Relaxed point defects in CaO2 (C2/c)

Each is one defect in a periodic cell, named by the atoms that it adds and removes. Nearby atoms may have rearranged, and its site needn't be the most stable one. Unless it was free, the lattice is the bulk crystal's, which may come from another functional.

One Ca vacancy (Ca23O48, charge -2), loosely relaxed in r2SCAN:
71
Lattice="-6.5579 5.4538 6.3028 6.5579 5.4538 -6.3028 -6.9763 5.4538 -6.0264" pbc="T T T"
Ca -1.215 9.725 -10.773
O -0.652 8.549 -8.694
O -4 10.399 -8.653
Ca -2.795 8.577 -7.653
Ca -2.752 12.238 -7.738
O -1.603 6.763 -6.65
O 1.824 8.516 -6.745
O -4.909 8.605 -6.669
O -1.586 10.375 -6.657
O -4.937 12.218 -6.644
O 4.466 5.914 -5.812
O 1.124 7.751 -5.665
O -2.247 5.964 -5.552
O -5.499 7.8 -5.549
O -2.236 9.595 -5.542
O -5.587 11.444 -5.529
O -5.613 15.036 -5.495
Ca 2.419 5.977 -4.72
Ca -1.004 4.151 -4.606
Ca -1.006 7.785 -4.601
Ca -1.005 11.424 -4.608
Ca -4.432 5.975 -4.499
Ca -4.415 9.587 -4.542
Ca -7.775 11.378 -4.468
Ca -4.385 13.232 -4.533
O 3.601 4.13 -3.72
O 0.238 5.96 -3.66
O 3.491 7.801 -3.667
O 0.227 9.597 -3.671
O -3.149 4.131 -3.559
O -3.162 11.419 -3.568
O -3.139 7.748 -3.547
O -6.564 13.254 -3.517
O -6.478 5.913 -3.404
O -6.338 9.932 -3.34
O -0.403 6.761 -2.561
O -0.421 10.378 -2.557
O -0.412 3.137 -2.537
O -3.836 8.516 -2.466
O -3.804 12.213 -2.466
O -3.775 4.89 -2.431
O -7.171 6.643 -2.313
O -10.637 8.605 -2.268
O -7.277 10.44 -2.311
O -10.607 12.218 -2.291
Ca 0.832 4.944 -1.573
Ca 0.781 8.577 -1.56
Ca 0.745 1.328 -1.476
Ca -6.042 8.529 -1.502
Ca -2.613 10.336 -1.513
Ca -5.979 12.168 -1.464
Ca -2.53 3.079 -1.406
Ca -5.951 4.886 -1.401
Ca -2.587 6.713 -1.443
Ca -9.4 10.399 -1.336
O -1.399 1.192 -0.6
O -1.285 4.984 -0.599
O -1.357 8.549 -0.518
O -4.791 10.343 -0.482
O -4.763 6.759 -0.444
O -8.156 8.593 -0.372
O -11.544 10.395 -0.285
O -2.247 4.497 0.42
O -2.007 7.801 0.607
O -5.419 9.585 0.646
O -5.406 5.966 0.657
O -8.788 7.784 0.722
Ca -4.155 4.134 1.631
Ca -4.186 7.778 1.624
O -2.983 5.989 2.62
O -6.342 7.781 2.67

One Ca vacancy (Ca23O48, charge -1, atomic moments summing to 0.9 μB), loosely relaxed in r2SCAN:
71
Lattice="-6.5579 5.4538 6.3028 6.5579 5.4538 -6.3028 -6.9763 5.4538 -6.0264" pbc="T T T"
Ca -1.214 9.648 -10.771
O -0.638 8.549 -8.69
O -4.003 10.392 -8.649
Ca -2.791 8.569 -7.663
Ca -2.77 12.221 -7.703
O -1.6 6.764 -6.655
O 1.826 8.518 -6.744
O -4.923 8.593 -6.663
O -1.581 10.378 -6.67
O -4.939 12.21 -6.645
O 4.512 5.931 -5.799
O 1.138 7.761 -5.654
O -2.247 5.97 -5.557
O -5.51 7.798 -5.558
O -2.236 9.605 -5.56
O -5.591 11.44 -5.534
O -5.617 15.047 -5.49
Ca 2.405 5.977 -4.699
Ca -1.003 4.166 -4.604
Ca -1.005 7.786 -4.604
Ca -1.007 11.424 -4.604
Ca -4.419 5.98 -4.522
Ca -4.416 9.596 -4.538
Ca -7.777 11.374 -4.47
Ca -4.388 13.231 -4.54
O 3.605 4.14 -3.723
O 0.236 5.97 -3.656
O 3.498 7.793 -3.657
O 0.225 9.605 -3.655
O -3.166 4.143 -3.561
O -3.149 7.757 -3.557
O -3.163 11.42 -3.569
O -6.552 13.242 -3.505
O -6.524 5.934 -3.42
O -6.342 9.924 -3.343
O -0.407 6.765 -2.558
O -0.422 3.122 -2.536
O -3.833 8.515 -2.466
O -0.426 10.379 -2.543
O -3.785 12.211 -2.459
O -3.814 4.898 -2.448
O -7.163 6.669 -2.35
O -10.619 8.59 -2.274
O -7.265 10.44 -2.31
O -10.604 12.215 -2.289
Ca 0.815 4.942 -1.579
Ca -2.594 6.706 -1.456
Ca -6.027 8.562 -1.491
Ca 0.781 8.57 -1.549
Ca -2.613 10.323 -1.542
Ca -2.54 3.107 -1.418
Ca -5.954 4.868 -1.373
Ca -5.971 12.162 -1.446
Ca -9.386 10.398 -1.333
O -1.405 1.212 -0.566
O -1.298 4.982 -0.601
O -4.786 6.757 -0.453
O -1.371 8.551 -0.522
O -4.752 10.348 -0.466
O -8.145 8.579 -0.372
O -11.541 10.39 -0.287
O -2.244 4.488 0.423
O -2.019 7.793 0.595
O -5.402 9.596 0.647
O -5.41 5.966 0.656
O -8.785 7.787 0.727
Ca -4.153 4.147 1.631
Ca -4.186 7.776 1.63
O -2.979 5.99 2.625
O -6.344 7.783 2.666
Ca -5.794 6.766 4.793

One O vacancy (Ca24O47, charge -2), loosely relaxed in r2SCAN:
71
Lattice="-6.5579 5.4538 6.3028 6.5579 5.4538 -6.3028 -6.9763 5.4538 -6.0264" pbc="T T T"
Ca -1.219 9.606 -10.817
O -0.587 8.642 -8.763
O -3.859 10.572 -8.823
Ca -2.825 8.68 -7.699
Ca -2.685 12.24 -7.673
O -4.812 8.77 -6.938
O 1.798 8.593 -6.753
O -1.558 6.805 -6.701
O -1.589 10.385 -6.586
O -4.939 12.223 -6.619
O 4.554 5.944 -5.737
O 1.138 7.807 -5.659
O -2.186 6.011 -5.595
O -2.238 9.603 -5.48
O -5.627 11.434 -5.539
O -5.599 15.04 -5.472
O -5.829 7.321 -4.999
Ca 2.393 6.008 -4.755
Ca -4.584 9.285 -4.77
Ca -0.984 4.173 -4.589
Ca -1.003 7.827 -4.606
Ca -4.296 5.935 -4.546
Ca -7.76 11.393 -4.5
Ca -1.023 11.445 -4.526
Ca -4.376 13.189 -4.548
Ca -7.801 7.71 -4.335
O 3.628 4.168 -3.827
O 0.246 5.999 -3.668
O 3.553 7.871 -3.712
O 0.223 9.623 -3.615
O -3.206 11.394 -3.553
O -3.159 4.121 -3.514
O -3.12 7.766 -3.544
O -6.613 9.598 -3.467
O -6.544 13.24 -3.536
O -0.415 6.764 -2.557
O -0.447 3.138 -2.518
O -3.882 4.918 -2.458
O -3.83 8.512 -2.455
O -0.409 10.401 -2.493
O -3.827 12.21 -2.451
O -7.235 6.605 -2.372
O -7.223 10.425 -2.374
O -10.532 12.222 -2.356
O -10.593 8.617 -2.294
Ca 0.929 4.929 -1.626
Ca 0.813 8.587 -1.556
Ca -2.582 3.105 -1.469
Ca -2.59 6.73 -1.493
Ca -6.054 8.442 -1.495
Ca -2.619 10.357 -1.535
Ca -6.048 5.006 -1.36
Ca -9.359 10.437 -1.358
Ca -5.977 12.214 -1.447
Ca 0.912 1.511 -1.233
O -1.414 1.292 -0.553
O -1.366 4.933 -0.545
O -1.36 8.558 -0.537
O -4.775 10.374 -0.49
O -4.732 6.746 -0.409
O -8.168 8.657 -0.319
O -11.477 10.34 -0.276
O -2.031 4.165 0.569
O -2.007 7.783 0.578
O -5.419 9.605 0.625
O -5.423 5.995 0.694
O -8.777 7.815 0.763
Ca -4.194 4.188 1.635
Ca -4.205 7.808 1.667
O -2.934 5.963 2.557
O -6.341 7.823 2.684

One O vacancy (Ca24O47, charge -4, atomic moments summing to 1.8 μB), relaxed in r2SCAN:
71
Lattice="-6.5579 5.4538 6.3028 6.5579 5.4538 -6.3028 -6.9763 5.4538 -6.0264" pbc="T T T"
O -0.482 8.789 -8.919
O -3.846 10.616 -8.817
Ca -2.781 8.69 -7.742
Ca -2.69 12.273 -7.666
O -1.454 7.013 -6.952
O -4.804 8.799 -6.969
O 1.79 8.601 -6.74
O -1.599 10.41 -6.597
O -4.951 12.221 -6.617
O 4.558 5.938 -5.747
O 1.171 7.791 -5.638
O -2.243 9.627 -5.487
O -5.625 11.411 -5.534
O -5.603 15.019 -5.469
O -2.293 5.857 -5.333
O -5.818 7.325 -5.009
Ca 2.397 5.986 -4.769
Ca -4.57 9.262 -4.779
Ca -1.074 7.713 -4.723
Ca -7.873 14.878 -4.711
Ca -1.012 11.456 -4.564
Ca -4.396 13.178 -4.555
Ca -1.032 4.193 -4.547
Ca -4.335 5.888 -4.459
Ca -7.812 11.38 -4.455
Ca -7.792 7.678 -4.319
O 3.597 4.179 -3.816
O 0.29 5.959 -3.693
O 3.563 7.86 -3.718
O 0.209 9.623 -3.68
O -3.197 11.386 -3.586
O -6.534 13.21 -3.571
O -3.149 7.771 -3.507
O -6.606 9.578 -3.478
O -3.25 4.045 -3.42
O -0.383 6.749 -2.608
O -0.301 10.526 -2.585
O -0.465 3.135 -2.494
O -3.867 8.553 -2.45
O -3.807 12.189 -2.467
O -3.863 4.927 -2.362
O -7.195 10.416 -2.378
O -7.215 6.664 -2.336
O -10.562 8.603 -2.284
O -10.577 12.221 -2.302
Ca 0.917 4.947 -1.631
Ca 0.807 8.62 -1.615
Ca -2.565 10.342 -1.582
Ca -6.045 8.487 -1.476
Ca -5.973 12.247 -1.473
Ca -2.592 3.099 -1.436
Ca -6.05 5.023 -1.369
Ca -2.529 6.839 -1.391
Ca 0.933 1.511 -1.238
Ca -9.29 10.567 -1.191
O -1.267 8.681 -0.82
O -1.405 1.293 -0.557
O -1.353 4.901 -0.524
O -4.766 10.386 -0.498
O -4.766 6.764 -0.419
O -8.156 8.653 -0.294
O -11.496 10.34 -0.267
O -2.024 4.131 0.59
O -5.412 9.602 0.615
O -5.416 5.987 0.691
O -2.155 7.58 0.806
O -8.792 7.816 0.776
Ca -4.196 4.174 1.653
Ca -4.206 7.774 1.696
O -3.005 5.856 2.694
O -6.357 7.847 2.693

One O vacancy (Ca24O47, charge -1, atomic moments summing to 0.9 μB), relaxed in r2SCAN:
71
Lattice="-6.5579 5.4538 6.3028 6.5579 5.4538 -6.3028 -6.9763 5.4538 -6.0264" pbc="T T T"
Ca -1.23 9.632 -10.759
O -0.606 8.614 -8.725
O -3.946 10.477 -8.709
Ca -2.804 8.614 -7.664
Ca -2.662 12.212 -7.714
O 1.802 8.577 -6.75
O -4.868 8.686 -6.799
O -1.561 6.783 -6.688
O -1.572 10.372 -6.626
O -4.929 12.218 -6.623
O 4.556 5.958 -5.723
O 1.152 7.792 -5.651
O -2.186 5.989 -5.583
O -2.22 9.601 -5.516
O -5.622 11.451 -5.529
O -5.627 15.099 -5.447
O -5.747 7.535 -5.186
Ca 2.382 5.975 -4.717
Ca -0.984 4.159 -4.602
Ca -4.306 5.993 -4.557
Ca -0.987 7.811 -4.598
Ca -4.479 9.477 -4.637
Ca -1.016 11.436 -4.556
Ca -4.377 13.228 -4.555
Ca -7.77 11.42 -4.482
Ca -7.802 7.769 -4.407
O 3.604 4.154 -3.757
O 3.569 7.826 -3.713
O 0.236 5.982 -3.641
O 0.224 9.625 -3.603
O -3.206 11.386 -3.576
O -3.163 4.156 -3.548
O -3.114 7.793 -3.544
O -6.59 9.624 -3.479
O -6.551 13.245 -3.516
O -0.457 3.13 -2.522
O -3.882 4.942 -2.486
O -7.159 6.553 -2.544
O -0.417 6.756 -2.533
O -3.831 8.539 -2.461
O -0.405 10.415 -2.49
O -3.82 12.206 -2.474
O -7.219 10.415 -2.374
O -10.582 8.586 -2.305
O -10.56 12.206 -2.335
Ca 0.847 4.931 -1.574
Ca -2.604 3.122 -1.485
Ca -2.592 6.749 -1.484
Ca -6.046 8.447 -1.504
Ca 0.807 8.579 -1.539
Ca -2.61 10.37 -1.513
Ca 0.84 1.4 -1.409
Ca -6.018 4.977 -1.379
Ca -9.358 10.412 -1.352
Ca -5.97 12.2 -1.436
O -1.418 1.307 -0.544
O -1.378 4.943 -0.536
O -1.362 8.574 -0.514
O -4.768 10.36 -0.484
O -4.739 6.743 -0.418
O -8.148 8.618 -0.352
O -11.494 10.36 -0.269
O -2.039 4.174 0.574
O -2.016 7.802 0.595
O -5.417 9.591 0.625
O -5.419 5.986 0.685
O -8.769 7.793 0.735
Ca -4.194 4.172 1.636
Ca -4.196 7.799 1.646
O -2.951 5.965 2.578
O -6.336 7.803 2.698

One O vacancy (Ca24O47, charge -3, atomic moments summing to 0.9 μB), loosely relaxed in r2SCAN:
71
Lattice="-6.5579 5.4538 6.3028 6.5579 5.4538 -6.3028 -6.9763 5.4538 -6.0264" pbc="T T T"
O -0.597 8.636 -8.78
O -3.865 10.608 -8.806
Ca -2.819 8.679 -7.714
Ca -2.695 12.246 -7.667
O -4.814 8.799 -6.946
O 1.788 8.587 -6.773
O -1.556 6.807 -6.689
O -1.589 10.386 -6.601
O -4.947 12.236 -6.605
O 4.56 5.939 -5.743
O 1.143 7.793 -5.673
O -2.18 6.018 -5.577
O -2.227 9.603 -5.489
O -5.629 11.435 -5.523
O -5.598 15.045 -5.425
O -5.807 7.341 -4.985
Ca 2.401 5.982 -4.773
Ca -4.574 9.302 -4.76
Ca -7.879 14.88 -4.658
Ca -0.985 4.186 -4.579
Ca -0.997 7.834 -4.589
Ca -1.01 11.467 -4.567
Ca -4.294 5.951 -4.508
Ca -7.807 11.379 -4.474
Ca -4.392 13.198 -4.543
Ca -7.797 7.679 -4.328
O 3.58 4.169 -3.8
O 0.266 5.977 -3.702
O 3.556 7.856 -3.729
O 0.237 9.655 -3.656
O -3.201 11.398 -3.579
O -3.161 4.127 -3.514
O -3.105 7.781 -3.532
O -6.619 9.6 -3.452
O -6.541 13.208 -3.523
O -0.373 6.763 -2.59
O -0.294 10.547 -2.568
O -0.452 3.143 -2.514
O -3.849 8.534 -2.475
O -3.816 12.213 -2.47
O -3.852 4.935 -2.44
O -7.234 10.418 -2.353
O -7.227 6.641 -2.347
O -10.59 8.576 -2.296
O -10.554 12.203 -2.289
Ca 0.916 4.956 -1.622
Ca 0.808 8.635 -1.574
Ca -2.565 10.355 -1.569
Ca -2.582 3.115 -1.476
Ca -6.04 8.457 -1.49
Ca -5.979 12.206 -1.456
Ca -6.049 5.004 -1.404
Ca -2.528 6.847 -1.375
Ca -9.373 10.419 -1.317
Ca 0.92 1.517 -1.231
O -1.265 8.696 -0.795
O -1.413 1.305 -0.551
O -1.355 4.907 -0.539
O -4.768 10.378 -0.512
O -4.757 6.742 -0.439
O -8.167 8.663 -0.306
O -11.469 10.339 -0.228
O -2.029 4.135 0.57
O -5.415 9.6 0.6
O -5.424 5.975 0.666
O -2.148 7.587 0.817
O -8.788 7.821 0.768
Ca -4.198 4.166 1.615
Ca -4.207 7.761 1.688
O -3.021 5.849 2.672
O -6.351 7.856 2.67

One O vacancy (Ca24O47, charge -5, atomic moments summing to 0.9 μB), loosely relaxed in r2SCAN:
71
Lattice="-6.5579 5.4538 6.3028 6.5579 5.4538 -6.3028 -6.9763 5.4538 -6.0264" pbc="T T T"
O -0.493 8.79 -8.955
O -3.851 10.63 -8.817
Ca -2.775 8.687 -7.761
Ca -2.689 12.266 -7.67
O -4.794 8.822 -6.965
O -1.443 7.018 -6.942
O 1.781 8.586 -6.756
O -1.597 10.408 -6.614
O -4.964 12.222 -6.599
O 4.578 5.915 -5.762
O 1.173 7.771 -5.647
O -2.239 9.637 -5.494
O -5.643 11.408 -5.514
O -5.614 15.029 -5.438
O -2.299 5.881 -5.309
O -5.796 7.359 -5
Ca 2.414 5.964 -4.787
Ca -4.568 9.284 -4.773
Ca -7.968 14.7 -4.847
Ca -1.076 7.726 -4.697
Ca -0.998 11.488 -4.608
Ca -4.423 13.189 -4.557
Ca -1.041 4.213 -4.537
Ca -4.336 5.905 -4.424
Ca -7.9 11.349 -4.393
Ca -7.778 7.64 -4.318
O 3.572 4.171 -3.808
O 3.589 7.835 -3.758
O 0.309 5.939 -3.715
O 0.22 9.656 -3.728
O -3.181 11.416 -3.614
O -6.544 13.18 -3.571
O -3.152 7.786 -3.501
O -6.621 9.563 -3.451
O -3.253 4.041 -3.427
O -0.177 10.663 -2.68
O -0.346 6.762 -2.635
O -0.472 3.151 -2.482
O -3.863 8.585 -2.453
O -3.801 12.202 -2.488
O -3.861 4.916 -2.361
O -7.212 6.682 -2.313
O -10.587 8.501 -2.31
O -7.209 10.398 -2.344
O -10.584 12.225 -2.233
Ca 0.917 4.968 -1.625
Ca 0.811 8.683 -1.649
Ca -2.484 10.365 -1.636
Ca -6.026 8.489 -1.468
Ca -5.972 12.234 -1.48
Ca -2.59 3.112 -1.44
Ca -6.05 5.017 -1.4
Ca -2.46 6.968 -1.254
Ca 0.947 1.527 -1.222
Ca -9.299 10.562 -1.134
O -1.204 8.77 -1
O -1.393 1.308 -0.55
O -1.353 4.893 -0.505
O -4.751 10.388 -0.516
O -4.776 6.761 -0.448
O -8.158 8.66 -0.287
O -11.489 10.349 -0.225
O -2.025 4.097 0.592
O -5.409 9.603 0.597
O -5.414 5.968 0.658
O -8.81 7.826 0.775
O -2.239 7.455 0.966
Ca -4.199 4.145 1.636
Ca -4.213 7.72 1.73
O -6.364 7.906 2.678
O -3.126 5.717 2.848

One interstitial Ca atom (Ca25O48, charge +2), relaxed in r2SCAN:
73
Lattice="-6.5579 5.4538 6.3028 6.5579 5.4538 -6.3028 -6.9763 5.4538 -6.0264" pbc="T T T"
Ca -1.219 9.623 -10.757
O -0.641 8.554 -8.68
O -3.983 10.376 -8.655
Ca -2.803 8.543 -7.662
Ca -2.773 12.183 -7.608
O -1.577 6.73 -6.712
O -1.586 10.381 -6.674
O -4.93 8.55 -6.646
O 1.947 8.781 -6.646
O -4.925 12.225 -6.589
O 4.549 5.975 -5.707
O 1.211 7.863 -5.706
O -2.233 5.991 -5.583
O -2.249 9.608 -5.587
O -5.604 7.815 -5.531
O -5.591 11.453 -5.502
O -5.596 15.104 -5.466
Ca 2.435 5.989 -4.693
Ca -0.98 7.809 -4.726
Ca -1.004 4.18 -4.61
Ca -4.404 9.65 -4.568
Ca -1.083 11.433 -4.554
Ca -4.399 6.023 -4.531
Ca -7.72 7.758 -4.451
Ca -4.369 13.291 -4.516
Ca -7.64 11.443 -4.44
O 3.635 4.139 -3.724
O 0.29 5.983 -3.746
O -3.155 7.869 -3.695
O 3.604 7.827 -3.636
O -6.54 5.955 -3.492
O -6.531 9.627 -3.472
O 0.043 9.573 -3.52
O -3.194 11.454 -3.522
O -6.535 13.28 -3.501
O -3.155 4.319 -3.378
O -0.233 6.807 -2.633
O -0.398 3.157 -2.536
O -3.802 8.545 -2.514
O -10.578 12.073 -2.493
O -7.202 6.751 -2.405
O -7.192 10.423 -2.384
O -0.489 10.394 -2.409
O -3.834 12.241 -2.428
O -3.781 5.115 -2.264
O -10.576 8.509 -2.182
Ca -2.289 6.954 -1.88
Ca 0.882 4.945 -1.595
Ca -2.479 2.998 -1.534
Ca -2.634 10.389 -1.461
Ca -6.097 4.935 -1.435
Ca -6.016 8.622 -1.425
Ca 0.786 8.571 -1.428
Ca -5.956 12.211 -1.422
Ca -9.333 10.36 -1.346
O -1.287 4.982 -0.625
O -1.324 1.247 -0.511
O -1.409 8.515 -0.448
O -4.747 10.402 -0.449
O -5.056 6.834 -0.329
O -8.131 8.565 -0.345
O -11.5 10.392 -0.292
Ca -3.384 5.473 0.073
O -1.736 4.089 0.498
O -2.157 7.599 0.485
O -5.435 9.681 0.659
O -5.475 5.932 0.795
O -8.802 7.829 0.771
Ca -4.287 7.931 1.691
Ca -4.457 3.97 2.022
O -2.977 5.818 2.421
O -6.365 7.772 2.688
Ca -5.755 6.747 4.756

One interstitial Ca atom (Ca25O48, charge +1, atomic moments summing to 0.9 μB), loosely relaxed in r2SCAN:
73
Lattice="-6.5579 5.4538 6.3028 6.5579 5.4538 -6.3028 -6.9763 5.4538 -6.0264" pbc="T T T"
Ca -1.239 9.598 -10.741
O -0.637 8.558 -8.659
O -3.982 10.39 -8.635
Ca -2.835 8.547 -7.621
Ca -2.778 12.197 -7.605
O -1.548 6.742 -6.689
O -1.58 10.394 -6.661
O 1.982 8.738 -6.64
O -4.942 12.238 -6.589
O -5.001 8.637 -6.547
O 4.529 5.968 -5.679
O 1.204 7.855 -5.699
O -2.241 6.005 -5.583
O -2.261 9.635 -5.571
O -5.617 7.821 -5.46
O -5.607 11.477 -5.492
O -5.628 15.086 -5.441
Ca 2.419 5.959 -4.68
Ca -1.002 7.826 -4.713
Ca -0.987 4.191 -4.646
Ca -1.062 11.449 -4.572
Ca -4.398 6.014 -4.541
Ca -4.427 9.677 -4.532
Ca -4.383 13.296 -4.526
Ca -7.754 7.776 -4.437
Ca -7.68 11.411 -4.43
O 3.64 4.149 -3.697
O 0.272 6.002 -3.746
O -3.168 7.881 -3.681
O 3.569 7.808 -3.629
O -3.157 4.263 -3.452
O -6.56 5.96 -3.488
O 0.007 9.598 -3.511
O -3.174 11.475 -3.526
O -6.544 13.267 -3.481
O -6.55 9.614 -3.438
O -0.262 6.849 -2.653
O -0.368 3.157 -2.584
O -3.815 8.571 -2.507
O -7.207 6.754 -2.389
O -0.505 10.434 -2.4
O -3.858 12.223 -2.431
O -3.769 5.063 -2.33
O -7.177 10.426 -2.343
O -10.6 8.495 -2.17
O -10.664 12.287 -2.167
Ca -2.336 6.97 -1.835
Ca -2.448 2.964 -1.627
Ca 0.887 4.972 -1.616
Ca 0.799 1.339 -1.506
Ca -9.396 10.466 -1.453
Ca -6.079 4.933 -1.441
Ca -6.01 8.601 -1.392
Ca 0.763 8.593 -1.42
Ca -2.648 10.39 -1.445
Ca -5.965 12.211 -1.412
O -1.255 5.074 -0.781
O -1.348 1.223 -0.494
O -1.408 8.56 -0.469
O -4.916 6.798 -0.397
O -8.16 8.599 -0.366
O -4.764 10.391 -0.424
O -11.539 10.391 -0.261
Ca -3.326 5.31 0.066
O -1.506 4.029 0.246
O -2.098 7.628 0.493
O -5.458 5.925 0.704
O -5.374 9.596 0.689
O -8.801 7.837 0.757
Ca -4.174 7.772 1.794
Ca -4.489 3.984 2.055
O -2.901 5.603 2.202
O -6.358 7.758 2.64

One interstitial O atom (Ca24O49, charge -2), loosely relaxed in r2SCAN:
73
Lattice="-6.5579 5.4538 6.3028 6.5579 5.4538 -6.3028 -6.9763 5.4538 -6.0264" pbc="T T T"
Ca -1.206 9.613 -10.787
O -0.666 8.562 -8.686
O -4.004 10.39 -8.646
Ca -2.81 12.214 -7.66
Ca -2.817 8.559 -7.635
O 1.825 8.557 -6.776
O -1.629 10.382 -6.672
O -1.514 6.746 -6.604
O -4.935 12.215 -6.617
O -5.028 8.666 -6.506
O 4.492 5.964 -5.704
O 1.167 7.795 -5.662
O -2.256 9.599 -5.552
O -2.183 5.966 -5.515
O -5.637 11.47 -5.515
O -5.594 7.771 -5.449
O -5.585 15.007 -5.408
Ca 2.374 5.972 -4.697
Ca -0.955 4.143 -4.595
Ca -0.99 7.817 -4.561
Ca -7.953 11.397 -4.57
Ca -1.004 11.436 -4.63
Ca -4.353 5.967 -4.514
Ca -7.735 7.712 -4.462
Ca -4.421 9.622 -4.5
Ca -4.412 13.234 -4.527
O 3.584 4.114 -3.717
O 3.61 7.792 -3.723
O 0.275 9.634 -3.699
O -3.124 4.114 -3.589
O 0.239 5.991 -3.629
O -3.164 7.792 -3.551
O -3.163 11.425 -3.57
O -6.533 5.947 -3.483
O -6.58 9.631 -3.496
O -6.609 13.213 -3.495
O -0.377 3.09 -2.584
O -0.378 10.437 -2.608
O -3.836 4.845 -2.49
O -0.407 6.78 -2.52
O -3.844 12.187 -2.473
O -7.262 6.706 -2.415
O -3.831 8.552 -2.445
O -7.275 10.414 -2.423
O -10.528 8.601 -2.34
O -10.611 12.217 -1.713
Ca 0.838 4.947 -1.583
Ca 0.858 8.615 -1.602
Ca -2.561 3.055 -1.516
Ca -6.045 8.618 -1.458
Ca -2.605 10.35 -1.509
Ca -5.997 4.901 -1.429
Ca -6.009 12.21 -1.432
Ca -2.667 6.626 -1.331
Ca -9.362 10.401 -1.277
O -1.212 4.76 -0.676
O -5.022 6.83 -0.625
O -1.164 8.877 -0.635
O -1.359 1.176 -0.533
O -4.779 10.418 -0.495
O -8.143 8.569 -0.362
O -11.541 10.366 -0.214
O -1.905 8.013 0.343
O -1.671 3.856 0.399
O -5.622 6.068 0.501
O -5.404 9.631 0.619
O -3.024 5.938 0.707
O -8.802 7.796 0.737
Ca -4.068 4.286 1.539
Ca -4.117 7.675 1.467
O -6.275 7.755 2.616
O -3.133 6.231 2.985
Ca -5.8 6.774 4.786

One interstitial O atom (Ca24O49, charge -4), loosely relaxed in r2SCAN:
73
Lattice="-6.5579 5.4538 6.3028 6.5579 5.4538 -6.3028 -6.9763 5.4538 -6.0264" pbc="T T T"
O -0.661 8.575 -8.715
O -4.004 10.388 -8.686
Ca -2.794 8.63 -7.653
Ca -2.854 12.318 -7.603
O 1.789 8.572 -6.775
O -1.51 6.805 -6.635
O -1.697 10.414 -6.626
O -4.945 12.105 -6.596
O -4.975 8.708 -6.527
O 4.49 5.946 -5.737
O 1.162 7.781 -5.656
O -5.387 14.769 -5.686
O -2.164 6.045 -5.527
O -5.537 7.776 -5.491
O -2.266 9.578 -5.506
O -5.67 11.435 -5.467
Ca 2.403 5.972 -4.704
Ca -0.983 11.444 -4.659
Ca -4.337 5.886 -4.571
Ca -0.987 7.833 -4.571
Ca -7.946 11.343 -4.563
Ca -7.63 15.051 -4.589
Ca -0.988 4.179 -4.506
Ca -4.433 9.571 -4.466
Ca -4.407 13.179 -4.487
Ca -7.618 7.523 -4.218
O -6.342 5.713 -3.933
O 3.61 4.118 -3.758
O 3.544 7.787 -3.77
O 0.277 9.635 -3.73
O 0.259 5.993 -3.614
O -3.132 4.079 -3.523
O -3.155 7.764 -3.534
O -3.171 11.38 -3.541
O -6.609 13.19 -3.503
O -6.541 9.683 -3.421
O -0.37 3.071 -2.553
O -0.377 10.432 -2.632
O -0.432 6.75 -2.513
O -3.809 4.844 -2.425
O -3.827 8.529 -2.425
O -10.529 8.657 -2.399
O -7.289 10.474 -2.394
O -3.838 12.158 -2.44
O -7.472 7.031 -2.034
O -10.616 12.308 -1.773
Ca -6.177 5.225 -1.721
Ca 0.882 8.568 -1.685
Ca 0.842 4.911 -1.566
Ca 0.757 1.313 -1.478
Ca -2.624 10.315 -1.492
Ca -2.574 3.032 -1.434
Ca -6.006 12.258 -1.427
Ca -2.67 6.606 -1.344
Ca -6.207 8.628 -1.346
Ca -9.381 10.47 -1.304
O -1.143 8.834 -0.71
O -1.372 1.139 -0.581
O -1.157 4.635 -0.585
O -4.961 6.896 -0.634
O -4.806 10.422 -0.459
O -11.521 10.365 -0.347
O -8.362 8.788 -0.13
O -1.871 7.979 0.291
O -1.64 3.752 0.518
O -5.616 6.115 0.451
O -3.001 5.91 0.689
O -5.432 9.651 0.672
O -8.819 7.789 0.87
Ca -4.099 7.681 1.444
Ca -4.089 4.28 1.49
O -6.269 7.767 2.619
O -3.151 6.251 2.947

One interstitial O atom (Ca24O49, charge -1, atomic moments summing to 0.9 μB), loosely relaxed in r2SCAN:
73
Lattice="-6.5579 5.4538 6.3028 6.5579 5.4538 -6.3028 -6.9763 5.4538 -6.0264" pbc="T T T"
Ca -1.202 9.62 -10.761
O -0.635 8.583 -8.685
O -3.952 10.409 -8.648
Ca -2.788 12.228 -7.651
Ca -2.786 8.582 -7.632
O 1.813 8.532 -6.736
O -1.593 10.395 -6.661
O -1.56 6.757 -6.647
O -4.961 8.602 -6.554
O -4.937 12.226 -6.603
O 4.53 5.966 -5.7
O 1.129 7.769 -5.641
O -2.25 9.617 -5.556
O -2.217 5.978 -5.548
O -5.591 7.783 -5.472
O -5.628 11.462 -5.506
O -5.613 15.051 -5.472
Ca 2.387 5.98 -4.69
Ca -0.973 4.157 -4.598
Ca -1.014 7.799 -4.576
Ca -7.927 11.415 -4.55
Ca -1.038 11.448 -4.592
Ca -4.368 5.979 -4.525
Ca -4.418 9.63 -4.509
Ca -4.411 13.249 -4.523
Ca -7.721 7.735 -4.449
O 3.605 4.122 -3.722
O 3.622 7.835 -3.724
O -3.144 4.143 -3.601
O 0.244 5.982 -3.646
O 0.19 9.624 -3.628
O -3.181 11.439 -3.554
O -6.526 5.965 -3.472
O -3.17 7.794 -3.547
O -6.572 9.643 -3.484
O -6.6 13.223 -3.501
O -0.373 3.112 -2.569
O -3.821 4.898 -2.499
O -0.397 6.768 -2.539
O -0.432 10.422 -2.525
O -3.832 12.218 -2.45
O -7.217 6.735 -2.388
O -3.835 8.56 -2.445
O -7.271 10.415 -2.408
O -10.57 8.577 -2.319
O -10.61 12.27 -2.064
Ca 0.919 4.95 -1.616
Ca 0.806 8.588 -1.563
Ca -2.579 3.136 -1.499
Ca -2.606 10.375 -1.488
Ca -5.948 4.936 -1.393
Ca -2.6 6.69 -1.413
Ca -6.023 8.616 -1.426
Ca -6.003 12.204 -1.433
Ca -9.384 10.408 -1.303
O -1.098 4.815 -0.738
O -1.309 8.652 -0.575
O -1.362 1.244 -0.519
O -4.935 6.85 -0.484
O -4.772 10.412 -0.462
O -8.148 8.588 -0.37
O -11.539 10.393 -0.27
O -1.576 3.997 0.38
O -3.085 5.512 0.434
O -2.014 7.944 0.528
O -5.579 6.061 0.613
O -8.801 7.81 0.731
O -5.392 9.624 0.654
Ca -4.258 4.179 1.645
Ca -4.159 7.707 1.571
O -6.307 7.76 2.626
O -3.083 6.073 2.786
Ca -5.779 6.781 4.766
